Relaxed structures: P-6m2 NbN(10-10) on Fm-3m MgO(100)

1 cell of NbN(10-10) on 1 of MgO(100), with [1-210] along [011]; the film is strained by +3.0% and +0.4% in the plane and −0.8% along its normal. The learned potential PET-MAD placed the film on the substrate, for up to three pairs of terminations. DFT then relaxed up to 6 Å on each side of the interface, with the rest of the substrate held and the rest of the film rigid, and the same atoms of each slab alone.

The interface (9 Mg, 5 N, 5 Nb and 9 O atoms), relaxed in r2SCAN+rVV10:
28
Lattice="2.9591 0 0 0 2.9591 0 0 0 43.2" pbc="T T F"
Mg 2.956 0 6.829
O 1.477 1.479 6.813
Mg 1.477 1.479 8.917
O 2.956 2.958 8.936
O 1.478 1.479 11.029
Mg 2.957 2.959 11.012
O 0 0 13.112
Mg 1.48 1.48 13.112
Mg 0 0 15.204
O 1.48 1.48 15.204
O 0 0 17.297
Mg 1.48 1.48 17.297
Mg 0 0 19.398
O 1.48 1.48 19.399
O 0 0 21.499
Mg 1.48 1.48 21.505
Mg 0.001 0 23.594
O 1.48 1.48 23.629
N 0.001 0 25.668
Nb 1.48 1.479 26.177
N 1.48 0 27.966
Nb 0.001 1.48 28.789
N 0.002 0 30.486
Nb 1.478 1.48 31.328
N 1.477 0.001 33.013
Nb 2.956 1.481 33.869
N 2.956 0.001 35.557
Nb 1.477 1.484 36.349

The strained slab of P-6m2 NbN(10-10) alone (5 N and 5 Nb atoms), relaxed in r2SCAN+rVV10:
10
Lattice="2.9591 0 0 0 2.9591 0 0 0 24" pbc="T T F"
N 0.007 0.003 6.654
Nb 1.486 1.483 7.226
N 1.486 0.003 8.994
Nb 0.007 1.482 9.82
N 0.008 0.003 11.521
Nb 1.484 1.483 12.363
N 1.484 0.003 14.047
Nb 0.003 1.483 14.904
N 0.003 0.004 16.592
Nb 1.483 1.487 17.384
